Computed properties of Ba2Bi2O7 (Imma)

The starting structure is a guess, made by putting other elements into another crystal's structure, and relaxing or resizing it with learned potentials.

How was it computed?
Structure relaxed by r2SCAN in the program VASP. Also run on that structure: the hybrid HSE06 (VASP). Relaxed separately: PBEsol (VASP).

Computing times, on virtual CPUs of a shared Intel Xeon server
Method | k-points | One run
r2SCAN (VASP) | 6×6×6 | 12 min on 16 CPUs
PBEsol (VASP) | 6×6×6 | 5.3 min on 16 CPUs
MS-B86bl (VASP) | 6×6×6 | 9.5 min on 16 CPUs
HSE06 (VASP) | 3×3×3 | 56 min on 16 CPUs
One run is the wall time to compute the 22-atom cell from scratch, at fixed geometry with those k-points, plus any analysis of its bands, orbitals and charges, which differs between methods.

Spin-orbit coupling is left out of the properties listed below, though the crystal holds Bi.

Where are the atoms?
The crystal is orthorhombic (Imma). Its primitive cell in POSCAR format:
Ba2Bi2O7
1.0
-4.0114 5.5264 4.0909
4.0114 -5.5264 4.0909
4.0114 5.5264 -4.0909
O Ba Bi
14 4 4
Direct
0.6015 0.8515 0.75
0.3985 0.1485 0.25
0.8762 0.2845 0.5917
0.1238 0.7155 0.4083
0.1928 0.2845 0.9083
0.8072 0.7155 0.0917
0.186 0.7712 0.8235
0.814 0.2288 0.1765
0.4477 0.3625 0.6765
0.5523 0.6375 0.3235
0.814 0.6375 0.5852
0.186 0.3625 0.4148
0.5523 0.2288 0.9148
0.4477 0.7712 0.0852
0.5 0 0.5
0 0 0
0 0.5 0
0 0 0.5
0 0.5 0.5
0.5 0.5 0
0.5 0 0
0.5 0.5 0.5

What does the calculation predict?
Method | Band gap (eV) | Formation energy (eV/atom) | Volume per atom (Å³)
r2SCAN | 0.54 | −1.868 | 16.49
HSE06 | 1.39 | n/a | n/a
PBEsol | 0.15 | −1.777 | 16.32

In r2SCAN the gap is indirect; the valence edge is mainly O p; the conduction edge is mainly O p and Bi s.

What is known of its stability?
At 0 K, the machine-learned potential MACE-MPA-0 finds no imaginary vibration at the zone centre.